Relaxed structures from a DFT study of Ni on Mo's site in free-standing monolayer 2H-MoSe2

They can include metastable forms and reference structures, such as a clean host or a free molecule. Learned potentials proposed many of the starting structures, and made any amorphous part.

A slab (Mo35NiSe72, charge -2, net moment 4 μB), relaxed in HSE06:
108
Lattice="19.6876 0 0 -9.8438 17.05 0 0 0 19" pbc="T T F"
Se -1.629 4.75 7.842
Se 1.65 4.779 7.827
Se -3.278 7.579 7.85
Se 3.279 7.593 7.846
Se -1.643 10.419 7.847
Se 1.629 10.419 7.847
Se 4.904 10.412 7.847
Se 3.254 13.247 7.847
Se 6.509 13.228 7.833
Se -6.54 13.258 7.837
Se -0.008 13.255 7.847
Se -4.891 16.093 7.831
Se -1.633 16.097 7.847
Se 1.627 16.094 7.847
Se 4.878 16.078 7.84
Se 0.033 1.882 7.9
Se 3.294 1.904 7.858
Se 6.571 1.893 7.855
Se 9.85 1.893 7.852
Se 13.132 1.888 7.853
Se 16.434 1.875 7.864
Se 4.924 4.749 7.855
Se 8.207 4.739 7.854
Se 11.492 4.736 7.853
Se 14.777 4.73 7.854
Se -0.001 7.588 7.851
Se 6.564 7.585 7.852
Se 9.847 7.584 7.853
Se 13.129 7.579 7.852
Se -4.918 10.418 7.85
Se 8.199 10.428 7.853
Se 11.484 10.431 7.854
Se -3.274 13.256 7.852
Se 9.84 13.294 7.871
Se 8.131 16.049 7.858
Se -8.197 16.122 7.89
Mo 3.379 0.008 9.5
Mo 8.214 2.842 9.5
Mo 11.492 2.839 9.5
Mo 14.774 2.833 9.5
Mo -1.633 2.887 9.5
Mo 1.695 2.937 9.5
Mo 4.938 2.855 9.5
Mo -3.271 5.691 9.5
Mo 0.007 5.701 9.5
Mo 3.278 5.716 9.5
Mo 6.568 5.694 9.5
Mo 9.85 5.687 9.5
Mo 13.133 5.683 9.5
Mo -4.918 8.525 9.5
Mo -1.642 8.532 9.5
Mo 1.639 8.535 9.5
Mo 4.916 8.529 9.5
Mo 8.203 8.532 9.5
Mo 11.489 8.53 9.5
Mo -6.549 11.368 9.5
Mo -3.276 11.362 9.5
Mo -0.007 11.365 9.5
Mo 3.263 11.359 9.5
Mo 6.534 11.351 9.5
Mo 9.839 11.374 9.5
Mo -8.147 14.183 9.5
Mo -4.908 14.204 9.5
Mo -1.635 14.204 9.5
Mo 1.624 14.2 9.5
Mo 4.884 14.184 9.5
Mo 8.111 14.152 9.5
Mo -3.261 17.034 9.5
Mo 0 17.045 9.5
Mo 3.258 17.036 9.5
Mo 6.488 17.012 9.5
Ni 9.741 16.979 9.5
Se 0.033 1.882 11.1
Se 3.294 1.904 11.142
Se 6.571 1.893 11.145
Se 9.85 1.893 11.148
Se 13.132 1.888 11.147
Se 16.434 1.875 11.135
Se 4.924 4.749 11.145
Se 8.207 4.739 11.146
Se 11.492 4.736 11.147
Se 14.777 4.729 11.146
Se -0.001 7.588 11.149
Se 6.564 7.585 11.148
Se 9.847 7.584 11.146
Se 13.129 7.579 11.148
Se -4.918 10.418 11.15
Se 8.199 10.428 11.147
Se 11.484 10.431 11.146
Se -3.274 13.256 11.148
Se 9.84 13.294 11.129
Se 8.131 16.049 11.142
Se -8.197 16.122 11.11
Se -1.629 4.75 11.158
Se 1.65 4.779 11.173
Se -3.278 7.579 11.15
Se 3.279 7.593 11.154
Se -1.643 10.419 11.153
Se 1.629 10.419 11.153
Se 4.904 10.412 11.153
Se 3.254 13.247 11.153
Se 6.509 13.228 11.167
Se -6.54 13.258 11.163
Se -0.008 13.255 11.153
Se -4.891 16.093 11.169
Se -1.633 16.097 11.153
Se 1.627 16.094 11.153
Se 4.878 16.078 11.16

A slab (Mo35NiSe72, charge -2, net moment 2 μB), relaxed in HSE06:
108
Lattice="19.6876 0 0 -9.8438 17.05 0 0 0 19" pbc="T T F"
Se -1.633 4.779 7.839
Se 1.652 4.794 7.828
Se -3.279 7.589 7.849
Se 0 7.602 7.849
Se 3.281 7.596 7.846
Se -4.917 10.42 7.848
Se -1.642 10.427 7.847
Se 1.631 10.424 7.846
Se 4.906 10.41 7.846
Se 3.26 13.249 7.849
Se 6.517 13.222 7.828
Se -6.549 13.257 7.831
Se -0.007 13.258 7.847
Se -4.911 16.093 7.831
Se -1.639 16.098 7.848
Se 1.631 16.095 7.849
Se 4.887 16.074 7.839
Se 3.284 1.898 7.859
Se 6.567 1.888 7.855
Se 9.851 1.891 7.852
Se 13.142 1.886 7.853
Se 16.453 1.867 7.876
Se 0.025 1.964 7.865
Se 4.922 4.743 7.854
Se 8.207 4.733 7.853
Se 11.494 4.731 7.853
Se 14.782 4.726 7.854
Se 6.563 7.578 7.852
Se 9.848 7.576 7.853
Se 13.132 7.573 7.852
Se 8.198 10.416 7.854
Se 11.492 10.419 7.855
Se -3.281 13.261 7.854
Se 9.842 13.258 7.859
Se 8.153 16.046 7.865
Se -8.292 16.154 7.935
Ni 19.489 0.113 9.501
Mo 4.933 2.848 9.5
Mo 8.212 2.837 9.5
Mo 11.496 2.834 9.5
Mo 14.785 2.83 9.5
Mo -1.606 2.922 9.5
Mo 1.697 2.952 9.5
Mo -3.275 5.702 9.5
Mo 0.005 5.719 9.5
Mo 3.282 5.719 9.5
Mo 6.566 5.686 9.5
Mo 9.851 5.679 9.5
Mo 13.137 5.677 9.5
Mo -4.918 8.528 9.5
Mo -1.641 8.541 9.5
Mo 1.64 8.541 9.5
Mo 4.917 8.528 9.5
Mo 8.202 8.521 9.5
Mo 11.493 8.52 9.5
Mo 6.532 11.348 9.5
Mo -6.544 11.368 9.5
Mo -3.277 11.365 9.5
Mo -0.005 11.369 9.5
Mo 3.267 11.358 9.5
Mo 9.844 11.354 9.5
Mo 8.135 14.105 9.5
Mo -8.166 14.157 9.5
Mo -4.92 14.207 9.5
Mo -1.637 14.206 9.5
Mo 1.626 14.2 9.5
Mo 4.893 14.186 9.5
Mo -6.499 17.043 9.5
Mo -3.273 17.033 9.5
Mo -0.001 17.045 9.5
Mo 3.268 17.035 9.5
Mo 6.508 16.979 9.5
Se 3.284 1.898 11.141
Se 6.567 1.888 11.145
Se 9.851 1.891 11.148
Se 13.142 1.886 11.146
Se 16.454 1.867 11.124
Se 0.025 1.965 11.135
Se 4.922 4.743 11.146
Se 8.207 4.733 11.146
Se 11.494 4.731 11.146
Se 14.782 4.726 11.146
Se 6.563 7.578 11.148
Se 9.848 7.576 11.146
Se 13.132 7.573 11.148
Se 8.198 10.416 11.146
Se 11.492 10.419 11.145
Se -3.281 13.261 11.146
Se 9.842 13.258 11.141
Se 8.152 16.046 11.136
Se -8.293 16.155 11.065
Se -1.633 4.779 11.161
Se 1.652 4.794 11.172
Se -3.279 7.589 11.151
Se 0 7.602 11.151
Se 3.281 7.596 11.154
Se -4.917 10.42 11.151
Se -1.642 10.427 11.153
Se 1.631 10.424 11.153
Se 4.906 10.41 11.154
Se 3.26 13.249 11.151
Se 6.517 13.222 11.172
Se -6.549 13.257 11.169
Se -0.007 13.259 11.153
Se -4.911 16.093 11.169
Se -1.639 16.098 11.151
Se 1.631 16.095 11.151
Se 4.887 16.074 11.161

A slab (Mo35NiSe72, charge -2), relaxed in HSE06:
108
Lattice="19.6876 0 0 -9.8438 17.05 0 0 0 19" pbc="T T F"
Se 3.307 1.909 7.702
Se 6.589 1.892 7.744
Se 0.001 1.991 7.685
Se -1.653 4.786 7.718
Se 1.652 4.81 7.701
Se 4.934 4.759 7.744
Se -6.524 13.224 7.717
Se -8.118 16.054 7.685
Se -4.852 16.074 7.701
Se 16.395 1.823 7.827
Se 9.862 1.89 7.776
Se 13.133 1.876 7.804
Se 8.216 4.743 7.769
Se 11.495 4.732 7.786
Se 14.771 4.72 7.791
Se -3.286 7.587 7.769
Se -0.001 7.604 7.758
Se 3.287 7.605 7.759
Se 6.569 7.594 7.776
Se 9.846 7.587 7.786
Se 13.125 7.577 7.781
Se -4.915 10.409 7.769
Se -1.635 10.421 7.765
Se 1.642 10.431 7.775
Se 4.915 10.431 7.79
Se 8.191 10.435 7.804
Se 11.474 10.431 7.791
Se -3.258 13.245 7.758
Se 0.011 13.255 7.775
Se 3.283 13.261 7.809
Se 6.549 13.278 7.838
Se 9.777 13.286 7.827
Se -1.613 16.093 7.759
Se 1.648 16.09 7.79
Se 4.931 16.082 7.839
Se 8.391 16.21 8.126
Ni 0.549 0.316 9.169
Mo 1.66 2.928 9.323
Mo -6.477 17.022 9.323
Mo 4.935 2.848 9.368
Mo 8.21 2.84 9.41
Mo 11.487 2.838 9.437
Mo -1.688 2.942 9.386
Mo -3.267 5.702 9.419
Mo 0.006 5.701 9.388
Mo 3.279 5.703 9.392
Mo 6.566 5.689 9.41
Mo 9.849 5.686 9.427
Mo 13.132 5.686 9.432
Mo -4.917 8.527 9.425
Mo -1.642 8.534 9.415
Mo 1.641 8.534 9.414
Mo 4.917 8.526 9.426
Mo 8.202 8.528 9.437
Mo 11.491 8.528 9.432
Mo -6.539 11.368 9.419
Mo -3.273 11.359 9.415
Mo -0.004 11.363 9.425
Mo 3.266 11.358 9.444
Mo -8.139 14.116 9.385
Mo -4.903 14.203 9.388
Mo -1.632 14.202 9.414
Mo 1.626 14.198 9.444
Mo -3.264 17.037 9.391
Mo -0.001 17.044 9.426
Mo 14.763 2.834 9.452
Mo 6.533 11.354 9.46
Mo 9.837 11.366 9.451
Mo 4.891 14.19 9.494
Mo 3.256 17.03 9.46
Mo 8.134 14.171 9.555
Mo 6.496 17.008 9.555
Se -0.003 1.788 10.855
Se -8.296 16.152 10.854
Se 3.266 1.885 10.97
Se 6.55 1.891 11.035
Se 1.639 4.735 11.036
Se 4.914 4.725 11.036
Se -4.923 16.1 11.036
Se 9.835 1.893 11.073
Se 13.12 1.892 11.097
Se 16.434 1.919 11.1
Se 8.199 4.733 11.062
Se 11.489 4.738 11.079
Se 14.781 4.745 11.077
Se -1.618 4.767 11.075
Se -3.275 7.585 11.072
Se 0.002 7.577 11.053
Se 3.274 7.571 11.063
Se 6.558 7.57 11.073
Se 9.849 7.579 11.079
Se 13.132 7.581 11.079
Se -4.912 10.42 11.072
Se -1.643 10.417 11.072
Se 1.624 10.408 11.081
Se 4.899 10.398 11.097
Se 8.2 10.415 11.097
Se 11.501 10.427 11.077
Se 3.241 13.237 11.113
Se -6.524 13.264 11.075
Se -3.28 13.262 11.053
Se -0.018 13.251 11.081
Se 9.88 13.272 11.1
Se -1.65 16.099 11.063
Se 1.611 16.092 11.097
Se 6.503 13.207 11.165
Se 4.846 16.077 11.165
Se 8.032 16.003 11.315

A slab (Mo35NiSe72, net moment 4 μB), relaxed in HSE06:
108
Lattice="19.6876 0 0 -9.8438 17.05 0 0 0 19" pbc="T T F"
Se 9.833 1.892 7.848
Se 13.116 1.895 7.849
Se 4.907 4.723 7.85
Se 8.191 4.729 7.85
Se 11.474 4.733 7.849
Se 14.755 4.744 7.848
Se -1.657 4.785 7.835
Se 1.632 4.765 7.845
Se -3.285 7.592 7.845
Se 0 7.596 7.847
Se 3.281 7.584 7.849
Se 6.556 7.569 7.849
Se 9.836 7.57 7.849
Se 13.12 7.575 7.848
Se -4.912 10.409 7.845
Se -1.634 10.424 7.847
Se 1.646 10.426 7.847
Se 4.925 10.421 7.849
Se 11.486 10.406 7.849
Se -6.528 13.223 7.836
Se -3.266 13.252 7.848
Se 0.009 13.262 7.847
Se 6.565 13.264 7.841
Se -4.901 16.08 7.846
Se -1.636 16.099 7.849
Se 1.643 16.104 7.849
Se 4.926 16.103 7.841
Se 3.235 1.867 7.865
Se 6.543 1.888 7.85
Se 16.397 1.906 7.851
Se -0.034 1.955 7.862
Se 8.199 10.411 7.85
Se 9.85 13.247 7.853
Se 3.289 13.265 7.852
Se -8.169 16.043 7.865
Se 8.263 16.137 7.9
Mo 9.844 0 9.499
Mo 13.126 -0.001 9.499
Mo 16.375 0.014 9.5
Ni 0.144 0.083 9.499
Mo 4.897 2.827 9.5
Mo 8.188 2.834 9.499
Mo 11.473 2.839 9.499
Mo -1.687 2.921 9.5
Mo 1.597 2.888 9.501
Mo 14.752 2.851 9.499
Mo -3.293 5.707 9.499
Mo -0.009 5.708 9.499
Mo 3.276 5.689 9.5
Mo 6.549 5.674 9.499
Mo 9.833 5.677 9.499
Mo 13.115 5.684 9.498
Mo -1.642 8.534 9.499
Mo 1.642 8.535 9.499
Mo 4.922 8.525 9.499
Mo 8.196 8.516 9.499
Mo 11.48 8.516 9.499
Mo 14.764 8.524 9.499
Mo -6.548 11.344 9.5
Mo 9.845 11.35 9.5
Mo -3.274 11.361 9.499
Mo 0.006 11.37 9.499
Mo 3.286 11.369 9.499
Mo 6.562 11.368 9.5
Mo -8.158 14.129 9.502
Mo -4.905 14.189 9.501
Mo -1.631 14.204 9.5
Mo 1.645 14.211 9.499
Mo 4.933 14.215 9.5
Mo 8.2 14.174 9.501
Mo -6.544 16.989 9.501
Mo -3.279 17.042 9.5
Se 3.235 1.868 11.136
Se 6.544 1.888 11.15
Se 9.833 1.893 11.149
Se 13.115 1.895 11.149
Se 16.396 1.907 11.148
Se -0.035 1.953 11.137
Se 4.907 4.723 11.15
Se 8.191 4.729 11.148
Se 11.474 4.733 11.148
Se 14.755 4.745 11.149
Se 3.281 7.584 11.15
Se 6.556 7.569 11.15
Se 9.836 7.57 11.149
Se 13.12 7.574 11.149
Se 8.199 10.41 11.149
Se 9.849 13.246 11.15
Se 3.289 13.265 11.147
Se -8.169 16.042 11.14
Se 1.643 16.104 11.15
Se 8.262 16.137 11.102
Se -1.657 4.785 11.164
Se 1.632 4.766 11.155
Se -3.285 7.591 11.153
Se -0.001 7.596 11.151
Se -4.912 10.408 11.153
Se -1.633 10.423 11.151
Se 1.646 10.426 11.151
Se 4.924 10.421 11.15
Se 11.487 10.405 11.15
Se -6.528 13.222 11.165
Se -3.265 13.251 11.152
Se 0.009 13.262 11.151
Se 6.564 13.263 11.16
Se -4.901 16.08 11.156
Se -1.635 16.099 11.15
Se 4.925 16.103 11.159

A slab (Mo35NiSe72, net moment 2 μB), relaxed in HSE06:
108
Lattice="19.6876 0 0 -9.8438 17.05 0 0 0 19" pbc="T T F"
Se 3.306 1.908 7.683
Se 6.588 1.896 7.731
Se -0.006 1.988 7.681
Se -1.66 4.779 7.719
Se 1.651 4.803 7.696
Se 4.936 4.757 7.731
Se -0.002 7.601 7.748
Se 3.29 7.602 7.749
Se -6.535 13.223 7.719
Se -3.262 13.247 7.748
Se -8.125 16.051 7.681
Se -4.858 16.078 7.696
Se -1.615 16.098 7.749
Se 16.39 1.835 7.824
Se 9.86 1.895 7.766
Se 13.13 1.884 7.794
Se 8.215 4.743 7.759
Se 11.489 4.734 7.777
Se 14.761 4.723 7.783
Se -3.291 7.584 7.763
Se 6.571 7.591 7.766
Se 9.845 7.583 7.777
Se 13.12 7.575 7.774
Se -4.921 10.408 7.763
Se -1.637 10.421 7.757
Se 1.647 10.432 7.765
Se 4.925 10.434 7.781
Se 8.197 10.428 7.794
Se 11.47 10.421 7.783
Se 0.014 13.26 7.765
Se 3.295 13.269 7.801
Se 6.571 13.291 7.844
Se 9.784 13.276 7.824
Se 1.655 16.098 7.781
Se 4.953 16.095 7.844
Se 8.376 16.202 8.073
Ni 0.486 0.28 9.151
Mo 1.647 2.905 9.314
Mo -6.505 17.023 9.314
Mo 9.844 0 9.417
Mo 4.929 2.846 9.358
Mo 8.206 2.842 9.402
Mo 11.484 2.841 9.431
Mo -1.682 2.916 9.382
Mo -3.278 5.693 9.414
Mo 0.003 5.692 9.381
Mo 3.283 5.694 9.382
Mo 6.564 5.686 9.402
Mo 9.846 5.684 9.421
Mo 13.126 5.685 9.428
Mo -4.923 8.524 9.419
Mo -1.643 8.53 9.407
Mo 1.642 8.53 9.404
Mo 4.922 8.525 9.417
Mo 8.203 8.524 9.431
Mo 11.486 8.524 9.428
Mo -6.553 11.364 9.414
Mo -3.278 11.362 9.407
Mo -0.002 11.365 9.415
Mo 3.275 11.362 9.434
Mo -8.16 14.135 9.382
Mo -4.913 14.206 9.38
Mo -1.635 14.207 9.404
Mo 1.634 14.205 9.434
Mo -3.271 17.046 9.382
Mo 14.76 2.84 9.45
Mo 6.55 11.356 9.453
Mo 9.839 11.362 9.45
Mo 4.908 14.2 9.489
Mo 3.266 17.044 9.453
Mo 8.166 14.177 9.567
Mo 6.517 17.033 9.567
Se -0.006 1.791 10.857
Se -8.295 16.149 10.857
Se 3.261 1.882 10.966
Se 6.547 1.894 11.03
Se 1.64 4.728 11.023
Se 4.914 4.722 11.03
Se 0.003 7.574 11.045
Se -3.283 13.265 11.045
Se -4.929 16.106 11.023
Se 9.831 1.895 11.067
Se 13.112 1.898 11.096
Se 16.422 1.93 11.113
Se 8.196 4.731 11.058
Se 11.481 4.739 11.077
Se -1.619 4.761 11.063
Se 14.771 4.751 11.079
Se -3.277 7.583 11.066
Se 3.277 7.567 11.052
Se 6.557 7.566 11.067
Se 9.845 7.573 11.077
Se 13.128 7.579 11.077
Se -4.915 10.42 11.066
Se -1.643 10.418 11.063
Se 1.629 10.409 11.07
Se 4.906 10.399 11.087
Se 8.2 10.406 11.096
Se 11.5 10.416 11.079
Se 3.248 13.241 11.103
Se -6.53 13.267 11.063
Se -0.015 13.256 11.07
Se 9.883 13.257 11.113
Se -1.652 16.104 11.052
Se 1.615 16.099 11.087
Se 6.511 13.208 11.156
Se 4.851 16.085 11.156
Se 8.018 15.995 11.319

A slab (Mo35NiSe72, charge -2, net moment 4 μB), relaxed in HSE06:
108
Lattice="19.6876 0 0 -9.8438 17.05 0 0 0 19" pbc="T T F"
Se -1.641 4.783 7.841
Se 1.644 4.796 7.834
Se -3.28 7.591 7.848
Se -0.002 7.605 7.848
Se 3.279 7.595 7.848
Se -4.912 10.414 7.848
Se -1.639 10.426 7.848
Se 1.635 10.427 7.847
Se 4.907 10.412 7.846
Se -6.538 13.239 7.832
Se 6.529 13.231 7.827
Se -0.001 13.26 7.848
Se -4.907 16.084 7.839
Se 4.913 16.084 7.842
Se 3.252 1.88 7.872
Se 6.553 1.888 7.856
Se 9.845 1.89 7.853
Se 13.136 1.887 7.855
Se 16.436 1.878 7.865
Se 0.011 1.981 7.86
Se 4.913 4.734 7.854
Se 8.2 4.73 7.855
Se 11.488 4.73 7.854
Se 14.775 4.732 7.854
Se 6.557 7.573 7.853
Se 9.844 7.573 7.855
Se 13.129 7.572 7.853
Se 8.193 10.411 7.855
Se 11.491 10.413 7.856
Se 9.843 13.245 7.859
Se -3.273 13.256 7.853
Se 3.27 13.255 7.851
Se -8.214 16.087 7.89
Se -1.637 16.098 7.852
Se 1.639 16.098 7.85
Se 8.227 16.079 7.899
Ni 0.007 0.121 9.501
Mo 4.914 2.841 9.502
Mo 8.202 2.834 9.502
Mo 11.488 2.834 9.501
Mo 14.777 2.837 9.5
Mo -1.645 2.923 9.5
Mo 1.644 2.947 9.501
Mo -3.281 5.708 9.501
Mo 0.002 5.724 9.501
Mo 3.28 5.713 9.501
Mo 6.557 5.679 9.501
Mo 9.844 5.676 9.501
Mo 13.131 5.678 9.501
Mo -4.917 8.526 9.501
Mo -1.641 8.541 9.501
Mo 1.638 8.542 9.501
Mo 4.915 8.527 9.501
Mo 8.197 8.515 9.501
Mo 11.49 8.515 9.501
Mo 9.841 11.346 9.501
Mo -6.538 11.356 9.501
Mo -3.274 11.362 9.501
Mo -0.002 11.371 9.501
Mo 3.271 11.361 9.5
Mo 6.532 11.352 9.5
Mo 8.147 14.114 9.5
Mo 11.526 14.119 9.501
Mo -4.91 14.197 9.501
Mo -1.634 14.204 9.501
Mo 1.633 14.204 9.501
Mo 4.909 14.193 9.5
Mo -6.512 17.012 9.501
Mo -3.275 17.037 9.502
Mo 0.002 17.045 9.501
Mo 3.277 17.036 9.5
Mo 6.525 17.018 9.5
Se 3.251 1.88 11.13
Se 6.553 1.888 11.147
Se 9.845 1.89 11.149
Se 13.136 1.887 11.146
Se 16.436 1.878 11.136
Se 0.011 1.98 11.142
Se 4.913 4.735 11.149
Se 8.2 4.73 11.148
Se 11.489 4.73 11.148
Se 14.775 4.731 11.148
Se 6.557 7.573 11.149
Se 9.844 7.573 11.148
Se 13.129 7.572 11.149
Se 8.193 10.412 11.146
Se 11.49 10.413 11.146
Se 9.842 13.245 11.142
Se -3.273 13.256 11.15
Se 3.271 13.255 11.149
Se -8.215 16.087 11.111
Se 8.226 16.079 11.101
Se -1.641 4.783 11.161
Se 1.643 4.796 11.169
Se -3.28 7.591 11.154
Se -0.001 7.605 11.154
Se 3.279 7.595 11.154
Se -4.913 10.414 11.154
Se -1.638 10.426 11.154
Se 1.635 10.427 11.154
Se 4.908 10.413 11.155
Se -6.539 13.239 11.17
Se 6.529 13.231 11.173
Se -0.001 13.261 11.154
Se -4.907 16.084 11.164
Se -1.637 16.098 11.151
Se 1.64 16.098 11.151
Se 4.913 16.084 11.158

A slab (Mo35NiSe72, charge +1, net moment 1 μB), relaxed in rev-vdW-DF2:
108
Lattice="19.8217 0 0 -9.9108 17.1661 0 0 0 19" pbc="T T F"
Se 0.025 2.054 7.644
Se 3.345 1.934 7.67
Se 6.64 1.916 7.721
Se -1.662 4.803 7.722
Se 4.983 4.797 7.72
Se 8.28 4.776 7.747
Se 1.679 4.855 7.682
Se -0.003 7.658 7.734
Se 3.319 7.661 7.738
Se -1.657 10.496 7.747
Se -6.612 13.335 7.72
Se -3.303 13.347 7.739
Se -8.214 16.188 7.682
Se -4.915 16.203 7.69
Se -1.634 16.214 7.739
Se 16.536 1.83 7.821
Se 9.935 1.909 7.754
Se 13.234 1.896 7.782
Se 14.869 4.738 7.773
Se 11.576 4.763 7.766
Se -3.314 7.629 7.753
Se 6.621 7.643 7.756
Se 9.917 7.63 7.767
Se 13.213 7.62 7.761
Se -4.966 10.484 7.753
Se 1.656 10.506 7.755
Se 4.96 10.503 7.772
Se 8.254 10.49 7.785
Se 11.545 10.486 7.772
Se 9.851 13.347 7.801
Se 0.007 13.355 7.755
Se 3.316 13.359 7.791
Se 6.613 13.367 7.835
Se 1.668 16.21 7.772
Se 5 16.204 7.849
Se 8.419 16.274 8.063
Ni 0.413 0.328 9.155
Mo 3.339 0.001 9.334
Mo 1.681 2.939 9.325
Mo 6.607 0.006 9.394
Mo 9.91 0.004 9.428
Mo -1.652 2.902 9.394
Mo 4.972 2.875 9.373
Mo 8.271 2.864 9.414
Mo 11.574 2.858 9.443
Mo -3.299 5.717 9.426
Mo 0.014 5.738 9.391
Mo 3.321 5.74 9.394
Mo 6.619 5.726 9.415
Mo 9.921 5.72 9.435
Mo 13.225 5.716 9.44
Mo -1.656 8.588 9.419
Mo 1.654 8.589 9.416
Mo 4.961 8.584 9.431
Mo 8.264 8.578 9.445
Mo 11.569 8.576 9.441
Mo 14.861 8.58 9.431
Mo -3.312 11.444 9.419
Mo -0.008 11.446 9.426
Mo 3.298 11.44 9.448
Mo 13.208 11.451 9.426
Mo 11.553 14.244 9.402
Mo -4.968 14.318 9.394
Mo -1.657 14.31 9.416
Mo 1.644 14.303 9.447
Mo 13.204 0.001 9.466
Mo 14.882 2.842 9.468
Mo 6.598 11.424 9.469
Mo 9.903 11.434 9.466
Mo 4.941 14.29 9.505
Mo 8.231 14.25 9.578
Mo 6.597 17.119 9.609
Se 0.034 1.858 10.916
Se -8.401 16.287 10.884
Se 3.297 1.913 11.011
Se 6.6 1.914 11.068
Se 9.906 1.909 11.103
Se 13.213 1.91 11.135
Se -1.62 4.786 11.083
Se 1.667 4.779 11.06
Se 4.96 4.763 11.069
Se 8.261 4.764 11.096
Se 11.568 4.767 11.113
Se 14.879 4.771 11.117
Se -3.3 7.629 11.098
Se 0.002 7.631 11.082
Se 3.303 7.625 11.089
Se 6.607 7.617 11.105
Se 9.918 7.62 11.115
Se 13.222 7.625 11.114
Se -4.959 10.495 11.099
Se -1.663 10.492 11.096
Se 1.635 10.482 11.104
Se 4.937 10.467 11.126
Se 8.258 10.466 11.137
Se 11.577 10.48 11.116
Se 3.265 13.33 11.142
Se -6.601 13.372 11.091
Se -3.32 13.363 11.079
Se -0.023 13.35 11.103
Se -4.98 16.23 11.058
Se -1.67 16.219 11.086
Se 1.624 16.21 11.121
Se 16.563 1.933 11.161
Se 6.553 13.28 11.197
Se 9.943 13.33 11.166
Se 4.869 16.189 11.194
Se 8.056 16.073 11.356

A slab (Mo35NiSe72, net moment 2 μB), relaxed in rev-vdW-DF2:
108
Lattice="19.8217 0 0 -9.9108 17.1661 0 0 0 19" pbc="T T F"
Se 3.335 1.924 7.67
Se 6.635 1.91 7.721
Se -0.002 2.005 7.655
Se -1.668 4.801 7.707
Se 1.664 4.832 7.683
Se 4.972 4.79 7.722
Se 8.272 4.777 7.748
Se -0.003 7.649 7.736
Se 3.313 7.652 7.738
Se -1.65 10.491 7.744
Se -6.588 13.321 7.709
Se -3.287 13.339 7.736
Se -8.172 16.159 7.659
Se -4.891 16.19 7.681
Se -1.626 16.209 7.737
Se 16.502 1.849 7.802
Se 9.928 1.908 7.753
Se 13.219 1.898 7.779
Se 11.568 4.768 7.765
Se 14.861 4.753 7.768
Se -3.313 7.633 7.75
Se 6.616 7.644 7.756
Se 9.912 7.636 7.766
Se 13.209 7.628 7.76
Se -4.958 10.482 7.751
Se 1.658 10.502 7.754
Se 4.959 10.505 7.77
Se 8.253 10.5 7.782
Se 11.546 10.495 7.771
Se 0.014 13.35 7.753
Se 3.319 13.359 7.787
Se 6.622 13.385 7.831
Se 9.851 13.367 7.803
Se 1.668 16.208 7.767
Se 4.992 16.207 7.829
Se 8.444 16.319 8.065
Ni 0.484 0.277 9.141
Mo 1.663 2.918 9.321
Mo -6.547 17.145 9.322
Mo 9.913 0 9.426
Mo 4.965 2.866 9.371
Mo 8.265 2.863 9.413
Mo 11.564 2.861 9.44
Mo 18.123 2.919 9.389
Mo -3.297 5.725 9.422
Mo 0.003 5.725 9.389
Mo 3.305 5.73 9.394
Mo 6.61 5.726 9.414
Mo 9.914 5.724 9.432
Mo 13.217 5.725 9.436
Mo -1.655 8.586 9.417
Mo 1.653 8.586 9.414
Mo 4.955 8.584 9.428
Mo 8.259 8.585 9.442
Mo 11.565 8.584 9.438
Mo 14.864 8.582 9.428
Mo -6.601 11.448 9.424
Mo -3.302 11.439 9.417
Mo -0.003 11.442 9.424
Mo 3.298 11.44 9.444
Mo 11.588 14.233 9.392
Mo -4.949 14.308 9.389
Mo -1.647 14.304 9.413
Mo 1.646 14.302 9.443
Mo -3.294 17.164 9.392
Mo 14.862 2.857 9.457
Mo 6.596 11.436 9.462
Mo 9.904 11.445 9.461
Mo 4.944 14.299 9.497
Mo 3.292 17.161 9.46
Mo 8.232 14.278 9.576
Mo 6.57 17.157 9.573
Se -0.009 1.786 10.88
Se -8.364 16.265 10.881
Se 3.286 1.896 11.001
Se 6.595 1.908 11.064
Se 9.901 1.908 11.099
Se 13.204 1.911 11.126
Se 16.535 1.944 11.146
Se -1.628 4.782 11.09
Se 1.649 4.752 11.055
Se 4.949 4.756 11.065
Se 8.254 4.765 11.092
Se 11.562 4.772 11.109
Se 14.873 4.781 11.109
Se -3.299 7.631 11.096
Se 0.002 7.622 11.077
Se 3.298 7.617 11.086
Se 6.602 7.619 11.101
Se 9.913 7.627 11.11
Se 13.218 7.632 11.109
Se -4.951 10.493 11.097
Se -1.655 10.488 11.094
Se 1.64 10.479 11.101
Se 4.94 10.472 11.12
Se 8.256 10.48 11.129
Se 11.577 10.49 11.111
Se -0.015 13.346 11.101
Se 3.272 13.334 11.134
Se -6.582 13.365 11.091
Se -3.307 13.356 11.076
Se -4.965 16.218 11.057
Se -1.662 16.214 11.084
Se 1.629 16.208 11.117
Se 6.56 13.302 11.186
Se 9.95 13.349 11.151
Se 4.89 16.198 11.185
Se 8.084 16.11 11.345
